Relaxed crystal structures

YPtSi (Pnma), relaxed in PBEsol:
{"group": "Pnma", "cell": {"a": 6.924, "b": 4.254, "c": 7.408}, "sites": [["Y", "4c", -0.003, 0.25, 0.1994], ["Pt", "4c", 0.1981, 0.25, 0.5852], ["Si", "4c", 0.3145, 0.25, 0.9118]]}

YPdSi (Pnma), relaxed in r2SCAN:
{"group": "Pnma", "cell": {"a": 7.017, "b": 4.299, "c": 7.474}, "sites": [["Y", "4c", -0.0019, 0.25, 0.2045], ["Pd", "4c", 0.1912, 0.25, 0.5809], ["Si", "4c", 0.3008, 0.25, 0.9093]]}
